Relaxed structures from a DFT study of GeBr4 adsorbed on hydroxylated α-Al2O3(0001), with 15.3 bridging OH per nm²

They can include metastable forms and reference structures, such as a clean host or a free molecule. Learned potentials proposed many of the starting structures, and made any amorphous part.

The free adsorbate (4 Br and 1 Ge atoms), relaxed in r2SCAN+rVV10:
5
pbc="F F F"
Ge 0 0 0
Br -0.162 1.692 -1.516
Br -1.266 0.494 1.828
Br 2.175 -0.251 0.628
Br -0.747 -1.935 -0.941

A slab (49 Al, 4 Br, 1 Ge, 21 H and 84 O atoms), relaxed in r2SCAN+rVV10 with the first 35 atoms held:
159
Lattice="12.5758 0 0 -6.2879 10.891 0 0 0 28" pbc="T T F"
Al 0.001 0 5
Al 8.085 1.556 5
Al 3.594 3.112 5
Al -0.897 4.668 5
Al 7.187 6.224 5
Al 2.696 7.78 5
Al -1.796 9.335 5
O 11.002 0.59 5.137
O 1.299 1.069 5.137
O 3.871 1.453 5.137
O 6.511 2.146 5.137
O 9.383 2.625 5.137
O -0.621 3.009 5.137
O 2.019 3.702 5.137
O 4.892 4.181 5.137
O 7.464 4.565 5.137
O -2.472 5.258 5.137
O 0.401 5.737 5.137
O 2.972 6.121 5.137
O 5.612 6.814 5.137
O -4.091 7.293 5.137
O -1.519 7.677 5.137
O 1.121 8.369 5.137
O 3.994 8.848 5.137
O 6.565 9.233 5.137
O -3.37 9.925 5.137
O -0.498 10.404 5.137
O 2.074 10.789 5.137
Al 5.391 1.038 6.002
Al 0.899 2.594 6.002
Al 8.984 4.149 6.002
Al 4.492 5.705 6.002
Al 0.001 7.261 6.002
Al -4.49 8.817 6.002
Al 3.594 10.373 6.002
Al 2.696 0.519 6.28
Al 10.78 2.075 6.28
Al 6.289 3.631 6.281
Al 1.797 5.187 6.281
Al -2.694 6.743 6.28
Al 5.39 8.298 6.281
Al 0.899 9.854 6.28
O 4.276 0.065 7.28
O 6.789 0.56 7.278
O 9.598 0.933 7.278
O -0.216 1.622 7.279
O 2.297 2.115 7.278
O 5.107 2.49 7.279
O 7.868 3.177 7.28
O 10.382 3.671 7.277
O 0.615 4.045 7.279
O 3.377 4.733 7.281
O 5.89 5.227 7.279
O 8.699 5.601 7.279
O -1.115 6.289 7.279
O 1.399 6.782 7.278
O 4.208 7.156 7.279
O 6.97 7.844 7.28
O -3.092 8.338 7.278
O -0.283 8.712 7.279
O 2.478 9.4 7.28
O 4.992 9.894 7.277
O -4.775 10.268 7.278
Al 0.001 -0.001 8.149
Al -0.897 4.667 8.149
Al -1.795 9.334 8.15
Al 8.086 1.554 8.15
Al 3.595 3.11 8.15
Al 7.187 6.222 8.151
Al 2.696 7.778 8.15
Al 5.389 1.038 8.611
Al 0.896 2.594 8.611
Al 8.98 4.15 8.611
Al 4.489 5.706 8.612
Al -0.003 7.261 8.611
Al -4.494 8.818 8.61
Al 3.591 10.374 8.611
O 8.359 0.12 9.461
O 11.188 0.48 9.464
O 1.111 0.965 9.463
O 3.87 1.677 9.46
O 6.695 2.034 9.469
O 9.195 2.52 9.464
O -0.623 3.231 9.462
O 2.202 3.59 9.469
O 4.705 4.077 9.468
O 7.462 4.789 9.465
O -2.289 5.147 9.465
O 0.213 5.632 9.464
O 2.97 6.342 9.466
O 5.795 6.702 9.47
O 8.297 7.189 9.467
O -1.521 7.9 9.463
O 1.304 8.256 9.467
O 3.806 8.742 9.464
O 6.562 9.455 9.46
O -3.186 9.812 9.465
O -0.684 10.3 9.465
Al 2.697 0.516 10.381
Al 10.779 2.072 10.386
Al 6.29 3.629 10.387
Al 1.795 5.184 10.387
Al -2.694 6.741 10.385
Al 5.389 8.298 10.386
Al 0.9 9.852 10.385
Al 12.555 0.02 10.718
Al 8.064 1.575 10.722
Al 3.572 3.13 10.721
Al -0.924 4.687 10.717
Al 7.163 6.246 10.724
Al 2.672 7.798 10.721
Al -1.818 9.355 10.721
O 6.94 0.442 11.611
H 4.821 0.6 11.649
O 9.608 1.094 11.556
O -0.421 1.538 11.637
O 2.448 1.994 11.599
O 5.114 2.654 11.567
O 7.665 3.097 11.631
O -2.052 3.555 11.598
H 8.421 3.709 11.645
O 0.616 4.213 11.565
O 3.169 4.648 11.637
O 6.041 5.11 11.612
O 8.705 5.769 11.568
O -1.322 6.207 11.627
O 1.548 6.665 11.611
H -0.569 6.822 11.648
O 4.213 7.322 11.569
O 6.762 7.768 11.632
O -2.942 8.223 11.611
H 7.512 8.386 11.648
O -0.277 8.877 11.567
O 2.273 9.321 11.627
O 5.131 9.782 11.594
H 3.027 9.935 11.641
O -4.766 10.431 11.557
O -2.219 10.876 11.626
H 0.33 2.156 11.654
H 3.921 5.263 11.656
H 7.342 0.153 12.434
H 2.833 1.697 12.427
H -1.689 3.28 12.444
H 6.443 4.821 12.435
H 1.947 6.38 12.436
H -2.541 7.936 12.435
H 5.501 9.522 12.441
H 9.797 1.32 12.467
H 5.282 2.908 12.474
H 0.75 4.498 12.469
H 8.875 6.03 12.473
H 4.38 7.59 12.473
H -0.11 9.139 12.472
H -4.601 10.671 12.468
Br 1.39 2.855 14.709
Br 10.303 2.12 14.933
Br 6.53 10.2 14.885
Ge -0.178 1.449 15.564
Br -0.083 1.503 17.842

A slab (49 Al, 4 Br, 1 Ge, 21 H and 84 O atoms), relaxed in r2SCAN+rVV10 with the first 35 atoms held:
159
Lattice="12.5758 0 0 -6.2879 10.891 0 0 0 28" pbc="T T F"
Al 0.001 0 5
Al 8.085 1.556 5
Al 3.594 3.112 5
Al -0.897 4.668 5
Al 7.187 6.224 5
Al 2.696 7.78 5
Al -1.796 9.335 5
O 11.002 0.59 5.137
O 1.299 1.069 5.137
O 3.871 1.453 5.137
O 6.511 2.146 5.137
O 9.383 2.625 5.137
O -0.621 3.009 5.137
O 2.019 3.702 5.137
O 4.892 4.181 5.137
O 7.464 4.565 5.137
O -2.472 5.258 5.137
O 0.401 5.737 5.137
O 2.972 6.121 5.137
O 5.612 6.814 5.137
O -4.091 7.293 5.137
O -1.519 7.677 5.137
O 1.121 8.369 5.137
O 3.994 8.848 5.137
O 6.565 9.233 5.137
O -3.37 9.925 5.137
O -0.498 10.404 5.137
O 2.074 10.789 5.137
Al 5.391 1.038 6.002
Al 0.899 2.594 6.002
Al 8.984 4.149 6.002
Al 4.492 5.705 6.002
Al 0.001 7.261 6.002
Al -4.49 8.817 6.002
Al 3.594 10.373 6.002
Al 2.695 0.519 6.281
Al 10.78 2.075 6.282
Al 6.289 3.631 6.282
Al 1.797 5.187 6.282
Al -2.694 6.742 6.281
Al 5.39 8.298 6.282
Al 0.899 9.854 6.281
O 4.275 0.066 7.28
O 6.789 0.559 7.279
O 9.597 0.933 7.281
O -0.217 1.621 7.281
O 2.297 2.114 7.278
O 5.107 2.489 7.279
O 7.868 3.177 7.282
O 10.381 3.67 7.278
O 0.615 4.045 7.279
O 3.377 4.733 7.28
O 5.891 5.227 7.279
O 8.699 5.601 7.279
O -1.115 6.289 7.279
O 1.399 6.783 7.279
O 4.209 7.157 7.28
O 6.969 7.845 7.281
O -3.093 8.338 7.277
O -0.283 8.713 7.279
O 2.478 9.4 7.282
O 4.992 9.894 7.28
O -4.776 10.268 7.279
Al -1.796 9.334 8.149
Al 8.085 1.554 8.152
Al 3.594 3.11 8.151
Al -0.898 4.667 8.15
Al 7.188 6.222 8.152
Al 2.696 7.777 8.151
Al -6.287 10.889 8.152
Al 5.387 1.038 8.611
Al 0.895 2.594 8.611
Al 8.981 4.149 8.612
Al 4.49 5.705 8.611
Al -0.003 7.262 8.611
Al -4.495 8.817 8.611
Al 3.59 10.373 8.613
O 8.36 0.118 9.468
O 11.185 0.477 9.471
O 1.111 0.965 9.467
O 3.868 1.676 9.464
O 6.694 2.032 9.468
O 9.196 2.519 9.468
O -0.625 3.231 9.463
O 2.204 3.588 9.465
O 4.706 4.076 9.467
O 7.462 4.787 9.465
O -2.288 5.146 9.467
O 0.213 5.632 9.463
O 2.971 6.343 9.461
O 5.796 6.7 9.47
O 8.297 7.186 9.466
O -1.523 7.899 9.46
O 1.305 8.257 9.469
O 3.806 8.744 9.47
O 6.563 9.455 9.465
O -3.189 9.815 9.464
O -0.686 10.3 9.464
Al 2.695 0.518 10.385
Al 10.78 2.074 10.389
Al 6.289 3.628 10.387
Al 1.798 5.182 10.38
Al -2.694 6.741 10.387
Al 5.391 8.296 10.387
Al 0.895 9.851 10.388
Al 12.552 0.021 10.724
Al 8.062 1.574 10.724
Al 3.571 3.131 10.722
Al -0.919 4.689 10.721
Al 7.166 6.242 10.726
Al 2.673 7.796 10.722
Al -1.823 9.356 10.717
O 6.935 0.441 11.61
H 4.821 0.598 11.648
O 9.603 1.1 11.572
O -0.423 1.543 11.632
O 2.447 1.999 11.611
H 0.329 2.159 11.648
O 5.113 2.654 11.568
O 7.662 3.096 11.63
O -2.047 3.558 11.608
H 8.416 3.71 11.648
O 0.624 4.208 11.557
O 3.17 4.652 11.627
O 6.042 5.11 11.614
H 3.924 5.266 11.648
O 8.71 5.766 11.567
O -1.317 6.21 11.633
O 1.547 6.66 11.598
H -0.566 6.829 11.645
O 4.215 7.32 11.566
O 6.765 7.765 11.632
O -2.95 8.224 11.596
H 7.52 8.378 11.647
O -0.283 8.879 11.559
O 2.268 9.312 11.642
O 5.141 9.777 11.614
O -4.77 10.435 11.569
O -2.221 10.875 11.628
H 3.022 9.927 11.663
H 7.321 0.158 12.442
H 2.847 1.712 12.435
H -1.66 3.287 12.444
H 6.442 4.821 12.438
H 1.93 6.368 12.429
H -2.579 7.95 12.439
H 5.543 9.487 12.436
H 9.77 1.363 12.476
H 5.282 2.911 12.474
H 0.79 4.461 12.465
H 8.898 6.005 12.475
H 4.391 7.562 12.475
H -0.135 9.124 12.471
H -4.599 10.697 12.473
Br 0.908 7.951 14.653
Br -0.304 4.426 14.968
Br -2.757 7.261 15.007
Ge -0.654 6.592 15.605
Br -0.479 6.717 17.876

A slab (49 Al, 4 Br, 1 Ge, 21 H and 84 O atoms), relaxed in r2SCAN+rVV10 with the first 35 atoms held:
159
Lattice="12.5758 0 0 -6.2879 10.891 0 0 0 28" pbc="T T F"
Al 0.001 0 5
Al 8.085 1.556 5
Al 3.594 3.112 5
Al -0.897 4.668 5
Al 7.187 6.224 5
Al 2.696 7.78 5
Al -1.796 9.335 5
O 11.002 0.59 5.137
O 1.299 1.069 5.137
O 3.871 1.453 5.137
O 6.511 2.146 5.137
O 9.383 2.625 5.137
O -0.621 3.009 5.137
O 2.019 3.702 5.137
O 4.892 4.181 5.137
O 7.464 4.565 5.137
O -2.472 5.258 5.137
O 0.401 5.737 5.137
O 2.972 6.121 5.137
O 5.612 6.814 5.137
O -4.091 7.293 5.137
O -1.519 7.677 5.137
O 1.121 8.369 5.137
O 3.994 8.848 5.137
O 6.565 9.233 5.137
O -3.37 9.925 5.137
O -0.498 10.404 5.137
O 2.074 10.789 5.137
Al 5.391 1.038 6.002
Al 0.899 2.594 6.002
Al 8.984 4.149 6.002
Al 4.492 5.705 6.002
Al 0.001 7.261 6.002
Al -4.49 8.817 6.002
Al 3.594 10.373 6.002
Al 2.696 0.519 6.281
Al 10.78 2.075 6.281
Al 6.289 3.631 6.281
Al 1.797 5.187 6.281
Al -2.694 6.743 6.281
Al 5.39 8.299 6.281
Al 0.899 9.854 6.281
O 4.275 0.066 7.281
O 6.789 0.559 7.279
O 9.598 0.933 7.279
O -0.216 1.621 7.281
O 2.297 2.115 7.278
O 5.106 2.489 7.279
O 7.868 3.177 7.281
O 10.381 3.671 7.278
O 0.614 4.045 7.278
O 3.377 4.733 7.28
O 5.891 5.227 7.278
O 8.699 5.601 7.279
O -1.115 6.289 7.281
O 1.398 6.783 7.277
O 4.208 7.157 7.278
O 6.97 7.845 7.281
O -3.092 8.338 7.279
O -0.284 8.712 7.279
O 2.479 9.401 7.28
O 4.992 9.895 7.279
O -4.775 10.268 7.28
Al 2.696 7.777 8.149
Al 8.086 1.555 8.151
Al 3.594 3.11 8.151
Al -0.897 4.666 8.15
Al 7.187 6.223 8.151
Al -1.796 9.334 8.152
Al -6.286 10.889 8.152
Al 5.387 1.038 8.612
Al 0.896 2.593 8.611
Al 8.98 4.15 8.612
Al 4.489 5.706 8.611
Al -0.003 7.262 8.611
Al -4.494 8.818 8.612
Al 3.591 10.373 8.611
O 8.36 0.122 9.463
O 11.185 0.477 9.47
O 1.112 0.964 9.467
O 3.869 1.677 9.464
O 6.694 2.034 9.469
O 9.197 2.521 9.468
O -0.624 3.232 9.463
O 2.203 3.589 9.465
O 4.706 4.076 9.465
O 7.462 4.789 9.465
O -2.29 5.145 9.47
O 0.212 5.632 9.464
O 2.97 6.345 9.458
O 5.797 6.701 9.467
O 8.298 7.188 9.467
O -1.521 7.9 9.465
O 1.305 8.258 9.466
O 3.808 8.743 9.465
O 6.563 9.456 9.465
O -3.186 9.813 9.469
O -0.685 10.299 9.467
Al 2.696 0.517 10.389
Al 10.781 2.073 10.387
Al 6.288 3.629 10.387
Al 1.798 5.186 10.382
Al -2.695 6.741 10.386
Al 5.391 8.296 10.388
Al 0.9 9.854 10.385
Al 12.554 0.02 10.725
Al 8.062 1.577 10.723
Al 3.57 3.133 10.721
Al -0.918 4.685 10.721
Al 7.163 6.244 10.721
Al 2.675 7.801 10.719
Al -1.817 9.356 10.725
O 6.936 0.444 11.608
O 9.603 1.101 11.571
O -0.422 1.542 11.629
O 2.445 2.001 11.61
H 0.332 2.156 11.649
O 5.111 2.656 11.569
O 7.66 3.098 11.63
O -2.04 3.555 11.617
O 0.624 4.211 11.563
O 3.17 4.656 11.621
O 6.038 5.112 11.61
H 3.923 5.271 11.646
O 8.704 5.768 11.571
O -1.322 6.208 11.627
O 1.548 6.669 11.602
H -0.567 6.822 11.647
O 4.215 7.32 11.562
O 6.764 7.764 11.629
O -2.942 8.222 11.612
H 7.516 8.38 11.65
O -0.274 8.877 11.568
O 2.277 9.328 11.619
O 5.141 9.777 11.613
H 3.029 9.944 11.636
O -4.768 10.434 11.569
O -2.219 10.877 11.63
H 4.822 0.6 11.652
H 8.412 3.714 11.654
H 7.323 0.159 12.439
H 2.836 1.72 12.44
H -1.629 3.261 12.434
H 6.43 4.83 12.439
H 1.946 6.375 12.424
H -2.546 7.942 12.441
H 5.536 9.484 12.438
H 9.767 1.371 12.474
H 5.281 2.918 12.474
H 0.791 4.46 12.473
H 8.858 6.043 12.474
H 4.378 7.545 12.478
H -0.099 9.114 12.478
H -4.601 10.691 12.475
Br -0.229 5.93 14.664
Br 2.592 8.278 14.781
Br 3.196 4.651 15.283
Ge 1.756 6.366 15.704
Br 1.459 6.621 17.949

A slab (49 Al, 4 Br, 1 Ge, 21 H and 84 O atoms), relaxed in r2SCAN+rVV10 with the first 35 atoms held:
159
Lattice="12.5758 0 0 -6.2879 10.891 0 0 0 28" pbc="T T F"
Al 0.001 0 5
Al 8.085 1.556 5
Al 3.594 3.112 5
Al -0.897 4.668 5
Al 7.187 6.224 5
Al 2.696 7.78 5
Al -1.796 9.335 5
O 11.002 0.59 5.137
O 1.299 1.069 5.137
O 3.871 1.453 5.137
O 6.511 2.146 5.137
O 9.383 2.625 5.137
O -0.621 3.009 5.137
O 2.019 3.702 5.137
O 4.892 4.181 5.137
O 7.464 4.565 5.137
O -2.472 5.258 5.137
O 0.401 5.737 5.137
O 2.972 6.121 5.137
O 5.612 6.814 5.137
O -4.091 7.293 5.137
O -1.519 7.677 5.137
O 1.121 8.369 5.137
O 3.994 8.848 5.137
O 6.565 9.233 5.137
O -3.37 9.925 5.137
O -0.498 10.404 5.137
O 2.074 10.789 5.137
Al 5.391 1.038 6.002
Al 0.899 2.594 6.002
Al 8.984 4.149 6.002
Al 4.492 5.705 6.002
Al 0.001 7.261 6.002
Al -4.49 8.817 6.002
Al 3.594 10.373 6.002
Al 2.696 0.519 6.281
Al 10.78 2.075 6.281
Al 6.289 3.631 6.281
Al 1.797 5.187 6.281
Al -2.694 6.742 6.281
Al 5.39 8.298 6.281
Al 0.899 9.854 6.28
O 4.275 0.065 7.281
O 6.788 0.559 7.277
O 9.598 0.933 7.278
O -0.216 1.621 7.281
O 2.297 2.115 7.278
O 5.106 2.489 7.278
O 7.868 3.177 7.279
O 10.382 3.671 7.278
O 0.615 4.045 7.279
O 3.376 4.733 7.28
O 5.891 5.227 7.278
O 8.7 5.601 7.279
O -1.115 6.289 7.281
O 1.399 6.783 7.279
O 4.208 7.156 7.279
O 6.97 7.845 7.281
O -3.092 8.338 7.279
O -0.283 8.712 7.279
O 2.479 9.4 7.28
O 4.993 9.894 7.278
O -4.774 10.268 7.28
Al 8.086 1.554 8.149
Al 3.594 3.111 8.15
Al -0.897 4.667 8.152
Al 7.187 6.222 8.152
Al 2.696 7.778 8.151
Al -1.795 9.334 8.151
Al -6.286 10.89 8.151
Al 5.387 1.038 8.611
Al 0.895 2.595 8.611
Al 8.98 4.15 8.611
Al 4.489 5.707 8.611
Al -0.002 7.261 8.612
Al -4.494 8.817 8.613
Al 3.591 10.373 8.611
O 8.36 0.12 9.459
O 11.186 0.478 9.468
O 1.112 0.965 9.466
O 3.868 1.675 9.465
O 6.693 2.034 9.466
O 9.196 2.521 9.463
O -0.623 3.232 9.464
O 2.202 3.59 9.467
O 4.704 4.076 9.463
O 7.462 4.788 9.463
O -2.288 5.146 9.468
O 0.214 5.632 9.467
O 2.97 6.344 9.464
O 5.796 6.702 9.468
O 8.299 7.188 9.468
O -1.521 7.9 9.465
O 1.305 8.257 9.468
O 3.808 8.744 9.466
O 6.564 9.456 9.465
O -3.188 9.813 9.471
O -0.685 10.299 9.467
Al 2.693 0.518 10.387
Al 10.78 2.073 10.387
Al 6.288 3.629 10.386
Al 1.797 5.186 10.388
Al -2.694 6.74 10.388
Al 5.391 8.296 10.388
Al 0.901 9.853 10.387
Al 12.552 0.02 10.722
Al 8.063 1.575 10.717
Al 3.571 3.133 10.719
Al -0.921 4.687 10.724
Al 7.164 6.242 10.724
Al 2.674 7.8 10.723
Al -1.817 9.352 10.722
O 6.942 0.442 11.603
H 4.825 0.606 11.629
O 9.605 1.099 11.561
O -0.422 1.542 11.629
O 2.447 2 11.61
H 0.33 2.158 11.649
O 5.11 2.66 11.569
O 7.661 3.092 11.63
O -2.047 3.555 11.611
O 0.621 4.211 11.568
O 3.17 4.653 11.628
O 6.039 5.109 11.605
O 8.706 5.766 11.568
O -1.321 6.209 11.629
O 1.548 6.667 11.61
O 4.214 7.322 11.57
O 6.764 7.764 11.631
O -2.941 8.223 11.614
O -0.276 8.88 11.571
O 2.273 9.32 11.629
O 5.143 9.777 11.612
O -4.769 10.437 11.573
O -2.215 10.879 11.628
H 8.413 3.708 11.657
H 3.923 5.268 11.651
H -0.567 6.822 11.651
H 7.518 8.377 11.654
H 3.024 9.938 11.654
H 7.334 0.162 12.434
H 2.842 1.733 12.443
H -1.658 3.271 12.441
H 6.429 4.812 12.432
H 1.942 6.383 12.438
H -2.542 7.93 12.436
H 5.543 9.491 12.436
H 9.742 1.381 12.465
H 5.258 2.945 12.471
H 0.789 4.467 12.474
H 8.874 6.012 12.477
H 4.377 7.589 12.474
H -0.1 9.138 12.475
H -4.617 10.72 12.474
Br 5.124 0.702 14.521
Br 8.769 1.226 15.038
Br 6.415 4.151 15.059
Ge 6.68 1.949 15.616
Br 6.442 1.744 17.875
